Relaxed surfaces of SnCu3 (Pmmn)

Miller indices refer to the conventional cell with roughly a = 5.5 Å, b = 4.3 Å, c = 4.8 Å. A slab's termination, or an adsorbate's site, needn't be the most stable one. Unless it was free, the lattice is the bulk crystal's, which may come from another functional.

A (001) slab (18 Cu and 6 Sn atoms), relaxed in r2SCAN:
24
Lattice="4.2877 0 0 0 5.4601 0 0 0 27.1442" pbc="T T F"
Sn 3.216 1.365 7.045
Cu 3.216 4.095 7.486
Cu 1.072 2.738 8.029
Cu 1.072 5.452 8.029
Cu 3.216 0.061 9.522
Cu 3.216 2.669 9.522
Cu 1.072 1.365 10.196
Sn 1.072 4.095 10.405
Sn 3.216 1.365 11.953
Cu 3.216 4.095 12.144
Cu 1.072 2.751 12.817
Cu 1.072 5.439 12.817
Cu 3.216 0.021 14.327
Cu 3.216 2.709 14.327
Cu 1.072 1.365 15
Sn 1.072 4.095 15.192
Sn 3.216 1.365 16.74
Cu 3.216 4.095 16.949
Cu 1.072 2.791 17.622
Cu 1.072 5.399 17.622
Cu 3.216 0.008 19.115
Cu 3.216 2.722 19.115
Cu 1.072 1.365 19.658
Sn 1.072 4.095 20.1

A (201) slab (30 Cu and 10 Sn atoms), relaxed in r2SCAN:
40
Lattice="4.2877 0 0 0 11.0308 0 0 0 24.7225" pbc="T T F"
Sn 1.072 4.955 7.174
Cu 1.072 10.262 7.413
Cu 1.072 2.186 7.481
Cu 1.072 7.641 7.536
Sn 3.216 0.716 7.688
Cu 3.216 3.46 7.993
Cu 3.216 8.977 8.036
Cu 3.216 6.39 8.082
Cu 1.072 0.793 9.647
Cu 1.072 3.458 9.564
Cu 1.072 6.269 9.717
Sn 1.072 9.074 9.724
Cu 3.216 2.076 10.238
Sn 3.216 4.853 10.326
Cu 3.216 7.596 10.371
Cu 3.216 10.597 10.371
Cu 1.072 7.546 11.932
Sn 1.072 2.192 11.976
Cu 1.072 10.511 12.049
Cu 1.072 4.957 12.089
Cu 3.216 6.293 12.634
Cu 3.216 0.74 12.673
Sn 3.216 9.059 12.746
Cu 3.216 3.705 12.791
Cu 1.072 0.654 14.352
Cu 1.072 3.655 14.352
Sn 1.072 6.398 14.396
Cu 1.072 9.175 14.485
Sn 3.216 2.177 14.999
Cu 3.216 4.982 15.006
Cu 3.216 10.458 15.076
Cu 3.216 7.792 15.159
Cu 1.072 4.86 16.64
Cu 1.072 2.274 16.686
Cu 1.072 7.791 16.729
Sn 1.072 10.535 17.034
Cu 3.216 3.61 17.187
Cu 3.216 9.065 17.241
Cu 3.216 0.989 17.309
Sn 3.216 6.296 17.549

A (010) slab (18 Cu and 6 Sn atoms), relaxed in r2SCAN:
24
Lattice="4.7923 0 0 0 5.4601 0 0 0 24.9991" pbc="T T F"
Sn 1.641 1.365 6.897
Cu 4.053 0.043 7.208
Cu 4.053 2.687 7.208
Cu 1.437 4.095 7.217
Cu 0.782 0.066 9.28
Cu 3.255 1.365 9.287
Cu 0.782 2.664 9.28
Sn 3.172 4.095 9.273
Cu 4.059 0.039 11.408
Cu 4.059 2.691 11.408
Cu 1.399 4.095 11.392
Sn 1.658 1.365 11.492
Sn 3.134 4.095 13.507
Cu 3.394 1.365 13.607
Cu 0.733 2.77 13.591
Cu 0.733 5.421 13.591
Sn 1.62 1.365 15.726
Cu 4.01 2.796 15.719
Cu 1.538 4.095 15.712
Cu 4.01 5.394 15.719
Cu 3.355 1.365 17.782
Cu 0.739 2.773 17.791
Cu 0.739 5.417 17.791
Sn 3.152 4.095 18.102

A (211) slab (30 Cu and 10 Sn atoms), relaxed in r2SCAN:
40
Lattice="6.4304 0 0 -0.7126 8.4057 0 0 0 23.0004" pbc="T T F"
Sn 5.963 4.099 6.968
Sn -0.134 7.872 7.239
Cu 4.243 6.158 7.334
Cu 1.246 2.129 7.383
Cu 2.571 8.05 7.415
Cu 3.344 3.77 7.606
Cu 1.647 5.755 7.625
Cu 5.259 1.595 7.695
Sn 3.123 1.64 9.182
Cu 1.26 3.832 9.204
Cu -0.37 5.813 9.24
Cu 4.259 7.97 9.211
Cu 0.454 1.265 9.608
Cu 5.231 3.369 9.637
Cu 1.521 7.552 9.65
Sn 3.384 5.451 9.712
Cu 4.86 1.315 11.262
Cu 1.225 5.585 11.275
Sn -0.55 7.612 11.318
Cu 3.276 3.282 11.365
Cu 3.154 7.359 11.635
Cu 2.283 0.919 11.738
Sn 0.55 3.028 11.682
Cu 5.205 5.055 11.726
Sn 3.047 5.189 13.288
Cu 0.259 0.97 13.393
Cu 4.909 3.088 13.35
Cu 1.199 7.271 13.364
Sn 4.02 0.595 13.818
Cu 2.172 2.671 13.789
Cu 0.37 4.828 13.76
Cu 5.171 6.809 13.796
Cu 1.884 0.64 15.305
Cu 4.784 4.885 15.376
Cu 3.086 6.87 15.394
Cu 5.897 0.105 15.618
Cu 3.86 2.59 15.585
Cu 2.187 4.482 15.667
Sn 0.134 2.769 15.762
Sn 0.467 6.541 16.032
